Relaxed crystal structures

Li2AgSn (Fm-3m), relaxed in r2SCAN:
{"group": "Fm-3m", "cell": {"a": 6.48}, "sites": [["Li", "8c", 0.25, 0.25, 0.25], ["Ag", "4a", 0, 0, 0], ["Sn", "4b", 0.5, 0.5, 0.5]]}

Li13Sn5 (P-3m1), relaxed in r2SCAN:
{"group": "P-3m1", "cell": {"a": 4.683, "c": 17.044}, "sites": [["Sn", "1a", 0, 0, 0], ["Sn", "2d", "1/3", "2/3", 0.2226], ["Sn", "2d", "1/3", "2/3", 0.3913], ["Li", "1b", 0, 0, 0.5], ["Li", "2c", 0, 0, 0.163], ["Li", "2c", 0, 0, 0.3277], ["Li", "2d", "1/3", "2/3", 0.0543], ["Li", "2d", "1/3", "2/3", 0.5535], ["Li", "2d", "1/3", "2/3", 0.7173], ["Li", "2d", "1/3", "2/3", 0.8897]]}

Li7Sn2 (Cmmm), relaxed in r2SCAN:
{"group": "Cmmm", "cell": {"a": 9.789, "b": 13.818, "c": 4.713}, "sites": [["Sn", "4i", 0, 0.3186, 0], ["Sn", "4h", 0.1617, 0, 0.5], ["Li", "2a", 0, 0, 0], ["Li", "2c", 0.5, 0, 0.5], ["Li", "4g", 0.3443, 0, 0], ["Li", "4j", 0, 0.1737, 0.5], ["Li", "8p", 0.1859, 0.1582, 0], ["Li", "8q", 0.3424, 0.1602, 0.5]]}

Li5Sn (Cmcm), relaxed in r2SCAN:
{"group": "Cmcm", "cell": {"a": 5.739, "b": 15.801, "c": 4.738}, "sites": [["Sn", "4c", 0, 0.1332, 0.25], ["Li", "4c", 0, 0.6165, 0.25], ["Li", "8g", 0.221, 0.9603, 0.25], ["Li", "8g", 0.2585, 0.2936, 0.25]]}

Li15Sn2Si (P6/mmm), relaxed in r2SCAN:
{"group": "P6/mmm", "cell": {"a": 7.957, "c": 5.543}, "sites": [["Si", "1a", 0, 0, 0], ["Sn", "2d", "1/3", "2/3", 0.5], ["Li", "1b", 0, 0, 0.5], ["Li", "2c", "1/3", "2/3", 0], ["Li", "12n", 0.3297, 0, 0.2542]]}

Li4Sn (R-3m), relaxed in r2SCAN:
{"group": "R-3m", "cell": {"a": 4.736, "c": 13.872}, "sites": [["Li", "6c", 0, 0, 0.2054], ["Li", "6c", 0, 0, 0.39], ["Sn", "3a", 0, 0, 0]]}

Li8SnSi (C2/m), relaxed in r2SCAN:
{"group": "C2/m", "cell": {"a": 9.179, "b": 4.527, "c": 8.185, "beta": 100.99}, "sites": [["Li", "4i", 0.0739, 0, 0.6793], ["Li", "4i", 0.2065, 0, 0.4058], ["Li", "4i", 0.3119, 0, 0.0938], ["Li", "4i", 0.4131, 0, 0.7909], ["Sn", "2a", 0, 0, 0], ["Si", "2d", 0, 0.5, 0.5]]}

Li8SnSi (P4/m), relaxed in PBEsol:
{"group": "P4/m", "cell": {"a": 6.115, "c": 4.376}, "sites": [["Sn", "1a", 0, 0, 0], ["Si", "1d", 0.5, 0.5, 0.5], ["Li", "4j", 0.2215, 0.4097, 0], ["Li", "4k", 0.7159, 0.8679, 0.5]]}

Li17Sn2Ge (R-3m), relaxed in r2SCAN:
{"group": "R-3m", "cell": {"a": 4.662, "c": 57.14}, "sites": [["Ge", "3a", 0, 0, 0], ["Sn", "6c", 0, 0, 0.2546], ["Li", "3b", 0, 0, 0.5], ["Li", "6c", 0, 0, 0.0479], ["Li", "6c", 0, 0, 0.0949], ["Li", "6c", 0, 0, 0.1503], ["Li", "6c", 0, 0, 0.2053], ["Li", "6c", 0, 0, 0.3039], ["Li", "6c", 0, 0, 0.3466], ["Li", "6c", 0, 0, 0.399], ["Li", "6c", 0, 0, 0.4437]]}

Li8SnSi (R3m), relaxed in r2SCAN:
{"group": "R3m", "cell": {"a": 4.587, "c": 27.846}, "sites": [["Sn", "3a", 0, 0, 0], ["Si", "3a", 0, 0, 0.8078], ["Li", "3a", 0, 0, 0.1017], ["Li", "3a", 0, 0, 0.1882], ["Li", "3a", 0, 0, 0.3062], ["Li", "3a", 0, 0, 0.4024], ["Li", "3a", 0, 0, 0.496], ["Li", "3a", 0, 0, 0.6185], ["Li", "3a", 0, 0, 0.712], ["Li", "3a", 0, 0, 0.9]]}
